Relaxed structures: Fm-3m KI(110) on Ia-3 In2O3(110)

2 cells of KI(110) on 1 of In2O3(110), with [1-12] along [1-1-1]; the film is strained by +2.4% and +2.4% in the plane and −1.7% along its normal. The learned potential PET-MAD placed the film on the substrate, for up to three pairs of terminations. DFT then relaxed up to 6 Å on each side of the interface, with the rest of the substrate held and the rest of the film rigid, and the same atoms of each slab alone.

The strained slab of Fm-3m KI(110) alone (16 I and 16 K atoms), relaxed in r2SCAN+rVV10:
32
Lattice="8.7904 0 0 -2.9301 8.2877 0 0 0 30.24" pbc="T T F"
I -0.512 2.297 6.614
I 2.412 6.442 6.615
K 2.424 0.222 6.723
K 5.348 4.364 6.725
K 6.798 0.234 8.974
I 3.865 2.301 9.024
K 0.941 4.371 8.976
I -1.991 6.453 9.025
K 2.394 0.236 11.464
I -0.536 2.308 11.464
K 5.324 4.38 11.464
I 2.394 6.452 11.464
K 6.789 0.236 13.903
I 3.859 2.308 13.903
K 0.929 4.38 13.903
I -2.001 6.452 13.903
K 2.394 0.236 16.341
I -0.536 2.308 16.341
K 5.324 4.38 16.341
I 2.394 6.452 16.341
K 6.789 0.236 18.78
I 3.859 2.308 18.78
K 0.929 4.38 18.78
I -2.001 6.452 18.78
I -0.528 2.305 21.225
I 2.402 6.449 21.225
K 2.406 0.233 21.266
K 5.336 4.377 21.266
K 6.808 0.228 23.517
K 0.947 4.372 23.517
I 3.873 2.302 23.626
I -1.988 6.446 23.626

The interface (16 I, 48 In, 16 K and 72 O atoms), relaxed in r2SCAN+rVV10:
152
Lattice="8.7904 0 0 -2.9301 8.2877 0 0 0 53.76" pbc="T T F"
O 0.902 1.306 7.202
O 0.32 7.02 7.194
O 5.418 1.057 7.302
In 4.798 3.086 7.418
O 6.845 3.385 7.448
O 3.664 4.838 7.372
In 7.545 1.299 7.502
In 1.691 5.518 7.468
O 5 7.516 7.492
In -1.684 7.495 7.64
In 4.213 0.156 8.818
O 0.865 4.147 8.782
O 3.604 2.319 8.938
In 1.469 2.082 9.116
O 6.551 5.867 9.07
In 4.423 6.233 9.058
O 2.29 6.598 9.214
In -1.246 4.022 9.366
O 2.134 0.012 9.469
O -0.659 1.901 9.5
In 1.678 5.042 10.703
O 5.002 0.757 10.758
O 3.889 4.952 10.778
O 5.015 7.529 10.762
In -1.663 6.976 10.928
In 4.196 2.835 10.966
O 6.278 3.258 11.03
O 1.969 2.919 11.093
O -0.416 5.165 11.079
In 7.112 1.171 11.189
O -0.69 8.175 12.392
O 1.973 6.181 12.456
In 4.199 6.355 12.475
In 4.395 0 12.716
O -0.429 2.224 12.652
In -1.465 4.144 12.716
O 6.29 6.064 12.779
O 6.55 0.113 13.039
In 1.661 1.933 12.956
O 3.887 2.107 12.975
O 6.29 3.129 14.346
In -1.269 7.113 14.269
O -0.429 5.049 14.41
O 3.887 5.387 14.35
In 7.522 1.314 14.51
In 1.661 5.458 14.51
O 1.973 3.35 14.61
O 0.853 0.757 14.674
O 0.853 7.533 14.67
In 4.199 3.247 14.751
O -2.24 6.439 16.045
O 3.783 8.286 15.981
In 7.129 4.283 16.064
O 3.62 1.735 16.241
In 1.465 2.072 16.304
In 4.395 6.216 16.304
O -0.69 2.408 16.368
In 1.661 8.149 16.545
O 5.007 4.146 16.628
O 2.24 5.992 16.564
In 7.522 0.897 17.858
O 2.077 3.387 17.935
O -0.853 4.899 17.939
O 0.957 0.794 17.999
In 4.199 2.83 18.099
In -1.662 6.974 18.099
O 0.429 7.383 18.198
O 5.431 1.015 18.262
In 1.269 5.319 18.339
O 4.903 7.044 18.258
O 7.833 2.037 19.633
O 5.17 4.031 19.57
In 1.269 2.211 19.652
O 2.501 6.368 19.829
In 4.395 0 19.893
In -1.465 4.144 19.893
O 3.36 1.92 19.957
In 4.592 6.077 20.134
O 0.69 4.257 20.216
O -1.973 6.25 20.152
In 4.592 2.969 21.447
O 0.957 1.243 21.527
O 0.429 7.272 21.524
O 5.431 0.905 21.587
In 7.522 1.314 21.687
In 1.661 5.458 21.687
O 6.713 3.389 21.847
O 4.903 7.494 21.787
O 3.783 4.901 21.851
In -1.661 7.391 21.928
O 0.825 4.178 23.149
In 4.185 0.145 23.247
O 3.628 2.288 23.209
In 1.463 2.087 23.426
O 6.562 5.86 23.438
In 4.405 6.215 23.447
O 2.244 6.568 23.541
In -1.262 3.99 23.73
O 8.095 1.865 23.774
O -0.878 8.284 23.788
In 1.663 5.086 25.045
O 5.023 7.585 25.047
O 5.009 0.757 25.12
O 3.892 4.917 25.087
In 4.197 2.816 25.29
O 1.965 2.96 25.303
In -1.675 6.939 25.315
O 6.307 3.187 25.432
O -0.424 5.132 25.505
In 7.135 1.184 25.614
In 4.163 6.431 26.645
O -0.682 8.161 26.661
O 2.071 6.13 26.879
In 1.697 1.826 26.995
O 6.122 5.907 27.043
In 7.259 4.149 27.055
In 1.444 8.255 27.068
O -0.306 2.326 27.161
O 3.734 2.108 27.317
O 6.518 0.082 27.403
K 8.176 0.716 29.33
K 2.624 5.081 29.427
I 5.989 3.449 29.565
I 0.1 7.399 29.754
I 1.327 3.028 31.822
K 4.381 1.177 31.991
K -1.46 5.308 32.044
I 4.249 7.175 31.98
K -0.071 1.084 34.4
I 5.79 3.156 34.4
K 2.859 5.228 34.4
I -0.071 7.3 34.4
K 4.325 1.084 36.839
I 1.395 3.156 36.839
K -1.536 5.228 36.839
I 4.325 7.3 36.839
K -0.071 1.084 39.277
I 5.79 3.156 39.277
K 2.859 5.228 39.277
I -0.071 7.3 39.277
K 4.325 1.084 41.716
I 1.395 3.156 41.716
K -1.536 5.228 41.716
I 4.325 7.3 41.716
K -0.059 1.081 44.202
I 5.798 3.153 44.161
K 2.871 5.225 44.202
I -0.063 7.297 44.161
K 4.343 1.076 46.453
K -1.517 5.22 46.453
I 1.408 3.15 46.562
I 4.338 7.294 46.562
